Relaxed structures from a DFT study of an interstitial N2 molecule in amorphous In-Zn oxide (In:Zn = 5:1)

They can include metastable forms and reference structures, such as a clean host or a free molecule. Learned potentials proposed many of the starting structures, and made any amorphous part.

A periodic cell (In60N2O102Zn12), relaxed in r2SCAN:
176
Lattice="13.2983 0 0 0 13.2983 0 0 0 13.2983" pbc="T T T"
O 5.922 11.205 0.033
In 12.501 5.323 0.305
In 0.76 11.696 0.327
Zn 6.286 13.125 0.261
O 11.024 6.892 0.413
In 7.928 10.442 0.385
In 6.836 5.412 0.499
In 4.273 7.488 0.456
O 0.781 0.602 0.565
O 0.464 3.672 0.582
O 8.536 8.364 0.611
O 3.262 2.656 0.836
In 10.932 9.003 0.769
O 2.951 12.143 0.822
O 0.677 6.743 0.874
O 12.997 9.843 0.905
In 10.121 13.053 0.896
O 2.956 8.941 1.09
O 10.081 10.921 1.184
O 3.353 5.532 1.419
Zn 10.077 3.897 1.62
O 11.56 1.196 1.71
O 5.951 7.111 1.709
O 6.094 0.924 1.84
O 8.717 5.478 1.854
In 5.076 2.668 1.988
In 1.861 3.726 2.126
O 6.039 4.496 2.287
O 11.643 4.897 2.353
Zn 10.454 6.478 2.484
O 0.818 11.758 2.517
O 8.94 2.688 2.578
In 7.755 7.972 2.592
O 7.633 10.144 2.569
In 0.123 0.49 2.664
In 1.307 7.148 2.744
Zn 2.859 11.844 2.793
O 9.284 13.013 2.839
Zn 4.715 5.922 2.889
O 10.113 8.415 2.872
Zn 13.041 10.17 2.898
In 7.558 1.016 3.251
O 0.879 2.283 3.31
In 9.593 10.816 3.26
O 3.588 3.139 3.477
In 7.767 4.381 3.47
O 13.113 8.316 3.506
In 10.516 1.486 3.614
O 1.104 5.195 3.56
O 3.11 7.334 3.72
O 4.297 10.921 3.801
O 2.964 0.02 4.004
O 12.003 0.071 4.089
O 7.687 6.611 4.208
O 11.5 10.469 4.164
O 6.465 2.661 4.293
In 12.382 4.664 4.346
In 6.534 10.684 4.368
O 6.642 12.799 4.432
O 5.985 8.679 4.451
In 3.94 9.025 4.601
O 10.934 6.213 4.658
In 2.264 1.808 4.812
O 11.344 2.953 4.843
O 4.73 5.538 4.843
In 11.407 8.326 4.778
N 1.553 9.844 4.769
O 8.826 1.38 4.958
In 2.535 5.516 5.094
O 8.583 10.936 5.133
In 4.649 12.861 5.151
In 4.771 3.445 5.257
O 8.27 4.384 5.441
Zn 6.13 6.945 5.373
In 11.884 12.027 5.591
In 9.113 6.191 5.802
N 1.325 9.593 5.814
O 4.164 1.429 5.978
O 2.667 3.655 6.042
In 8.413 12.933 5.966
O 9.691 8.247 6.065
O 0.747 1.358 6.219
O 0.047 4.826 6.235
In 7.589 2.64 6.297
O 2.052 6.84 6.51
O 5.465 11.459 6.473
O 10.595 0.148 6.591
O 3.709 9.163 6.645
O 0.274 11.564 6.644
In 11.049 2.194 6.726
O 12.388 8.191 6.788
Zn 9.124 10.029 6.874
O 10.985 10.783 7.148
O 7.086 0.833 7.217
O 5.662 3.53 7.218
In 0.934 3.194 7.331
O 5.78 7.05 7.268
O 9.273 2.898 7.497
In 0.184 6.51 7.478
O 8.544 11.793 7.748
In 1.063 13.211 7.689
In 3.518 7.426 7.824
O 8.965 6.152 7.937
In 12.782 10.005 7.908
In 4.434 1.804 8.009
In 10.438 7.671 8.038
In 4.115 10.682 8.039
O 12.296 2.765 8.214
In 6.643 12.319 8.316
O 2.244 1.741 8.492
In 5.869 5.254 8.472
Zn 6.881 8.382 8.492
O 2.429 11.855 8.541
In 10.49 12.42 8.46
O 8.721 9.004 8.567
O 4.735 13.094 8.597
O 11.871 6.17 8.875
O 12.642 12.935 8.929
O 6.039 10.226 8.951
O 1.402 7.138 9.09
O 0.967 4.186 9.259
O 4.026 5.909 9.279
In 8.918 2.604 9.434
O 3.712 8.861 9.416
O 11.448 8.974 9.376
O 10.009 0.84 9.697
O 7.191 4.057 9.697
O 0.573 10.281 9.653
In 12.132 4.149 9.803
O 6.66 6.912 9.833
O 4.8 2.237 10.029
In 8.519 5.772 10.029
O 10.072 4.145 10.309
In 1.844 8.761 10.34
In 1.709 2.412 10.413
O 10.221 11.648 10.418
In 9.562 9.592 10.456
O 6.846 12.678 10.472
In 4.664 0.156 10.648
In 1.693 5.673 10.597
In 1.831 11.836 10.55
In 12.002 0.315 10.75
In 4.765 7.322 10.761
In 11.83 7.298 10.808
O 9.714 7.27 10.857
O 12.975 2.202 11.136
In 6.061 10.587 11.055
O 4.068 11.476 11.081
O 2.429 0.538 11.22
Zn 12.45 10.267 11.167
In 8.817 13.142 11.236
In 6.279 2.817 11.319
O 8.23 2.089 11.445
O 12.865 5.498 11.427
O 2.581 3.991 11.457
O 0.113 8.396 11.512
O 7.946 10.07 11.625
O 2.682 7.231 11.743
O 13.222 12.054 11.697
O 10.976 9.366 12.027
Zn 9.423 3.62 12.128
O 5.013 8.9 12.168
O 1.925 10.324 12.202
O 8.284 5.274 12.279
O 10.834 0.614 12.442
O 5.15 6.054 12.472
O 4.981 0.873 12.563
Zn 9.261 6.936 12.789
In 3.834 4.422 12.964
In 3.897 10.541 13.096
O 5.799 3.568 13.155
O 10.967 3.67 13.22
O 8.248 12.692 13.231
In 2.92 0.795 13.284
In 12.479 2.103 13.269
In 1.169 8.505 13.261

A periodic cell (In60N2O102Zn12), relaxed in HSE06:
176
Lattice="13.2983 0 0 0 13.2983 0 0 0 13.2983" pbc="T T T"
O 5.93 11.166 0.048
In 12.501 5.322 0.316
In 0.768 11.673 0.334
Zn 6.28 13.094 0.288
O 11.029 6.893 0.409
In 4.303 7.48 0.443
In 7.935 10.424 0.368
In 6.83 5.383 0.492
O 0.765 0.579 0.569
O 0.441 3.667 0.616
O 8.536 8.357 0.613
O 3.245 2.644 0.817
In 10.939 9.003 0.76
O 2.929 12.107 0.833
O 0.67 6.752 0.889
O 13.011 9.825 0.902
In 10.105 13.04 0.893
O 2.985 8.92 1.047
O 10.079 10.914 1.19
O 3.369 5.504 1.4
Zn 10.088 3.901 1.644
O 11.549 1.178 1.709
O 5.964 7.069 1.692
O 6.137 0.947 1.841
In 5.059 2.64 1.939
O 8.712 5.464 1.86
In 1.863 3.694 2.134
O 6.068 4.435 2.261
O 11.648 4.916 2.374
Zn 10.452 6.485 2.47
O 0.801 11.761 2.517
O 8.956 2.691 2.612
In 7.759 7.957 2.573
O 7.644 10.122 2.553
In 0.098 0.472 2.659
In 1.266 7.13 2.767
Zn 2.864 11.85 2.813
O 9.273 13.011 2.828
Zn 4.722 5.851 2.854
O 10.135 8.416 2.859
Zn 13.022 10.172 2.897
In 7.558 1.024 3.275
O 0.927 2.221 3.296
In 9.584 10.818 3.258
O 3.615 3.103 3.457
In 7.771 4.37 3.477
O 13.12 8.33 3.542
In 10.513 1.473 3.617
O 1.106 5.173 3.565
O 3.06 7.347 3.735
O 4.309 10.893 3.8
O 11.997 0.073 4.102
O 2.985 13.286 4.066
O 7.705 6.625 4.197
O 11.478 10.48 4.172
O 6.484 2.663 4.334
In 6.516 10.687 4.295
In 12.367 4.675 4.37
O 5.977 8.688 4.438
O 6.619 12.786 4.425
In 3.941 9.013 4.6
O 10.942 6.224 4.684
In 2.272 1.784 4.825
O 11.36 2.94 4.837
O 4.724 5.521 4.805
In 11.404 8.335 4.778
N 1.556 9.907 4.796
O 8.832 1.357 4.961
In 2.543 5.521 5.083
O 8.552 10.943 5.115
In 4.663 12.88 5.203
In 4.764 3.43 5.252
Zn 6.127 6.945 5.342
O 8.248 4.408 5.452
In 11.874 12.032 5.602
In 9.119 6.203 5.797
N 1.335 9.612 5.823
O 4.16 1.444 6.011
O 2.649 3.655 6.006
In 8.393 12.923 5.965
O 9.704 8.257 6.063
O 0.041 4.843 6.248
O 0.779 1.359 6.253
In 7.584 2.64 6.294
O 2.076 6.804 6.532
O 5.421 11.495 6.529
O 10.597 0.152 6.6
O 3.721 9.15 6.638
In 11.042 2.19 6.713
O 0.249 11.577 6.665
O 12.397 8.216 6.799
Zn 9.118 10.047 6.869
O 7.079 0.825 7.181
O 5.643 3.54 7.22
O 5.8 7.053 7.241
O 10.975 10.803 7.164
In 0.934 3.205 7.333
O 9.267 2.874 7.486
In 0.192 6.535 7.467
O 8.521 11.811 7.747
In 1.053 13.209 7.712
In 3.535 7.424 7.817
O 9.012 6.173 7.923
In 12.766 10.028 7.925
In 4.409 1.838 8.047
In 10.452 7.703 8.027
In 4.101 10.665 8.041
O 12.277 2.803 8.186
In 6.619 12.344 8.322
In 5.884 5.28 8.431
O 2.24 1.778 8.518
Zn 6.883 8.409 8.502
In 10.469 12.437 8.463
O 8.733 9.015 8.57
O 2.446 11.875 8.55
O 4.747 13.165 8.652
O 11.883 6.203 8.869
O 12.63 12.946 8.942
O 6.021 10.241 8.961
O 1.394 7.116 9.098
O 0.941 4.179 9.273
O 4.063 5.924 9.252
In 8.974 2.621 9.427
O 3.696 8.853 9.401
O 11.447 8.986 9.383
O 7.231 4.108 9.64
O 0.597 10.274 9.643
O 10.011 0.843 9.71
In 12.123 4.199 9.752
O 6.664 6.923 9.817
In 8.532 5.81 9.997
O 4.842 2.262 10.065
O 10.088 4.174 10.292
In 1.838 8.742 10.327
In 1.677 2.408 10.433
O 10.189 11.659 10.407
In 9.566 9.609 10.457
O 6.855 12.675 10.48
In 1.645 5.671 10.613
In 1.862 11.827 10.559
In 4.689 0.188 10.693
In 4.761 7.312 10.75
In 12.01 0.285 10.775
In 11.829 7.311 10.802
O 9.725 7.269 10.859
In 6.064 10.595 11.056
O 4.084 11.49 11.094
O 2.419 0.538 11.221
O 12.976 2.158 11.167
In 6.34 2.952 11.244
Zn 12.48 10.25 11.181
In 8.812 13.157 11.233
O 8.239 2.132 11.405
O 12.842 5.505 11.429
O 2.55 3.999 11.455
O 0.118 8.386 11.515
O 7.936 10.041 11.62
O 2.668 7.218 11.718
O 13.242 12.034 11.704
O 10.975 9.373 12.026
Zn 9.448 3.655 12.113
O 5.008 8.888 12.143
O 1.934 10.31 12.191
O 8.266 5.276 12.273
O 10.828 0.586 12.448
O 5.139 6.044 12.459
O 4.909 0.783 12.641
Zn 9.262 6.935 12.784
In 3.821 4.409 12.943
O 5.782 3.564 13.098
In 3.901 10.534 13.083
O 10.966 3.664 13.239
O 8.25 12.677 13.214
In 2.881 0.765 13.289
In 12.473 2.097 13.279
In 1.192 8.488 13.252
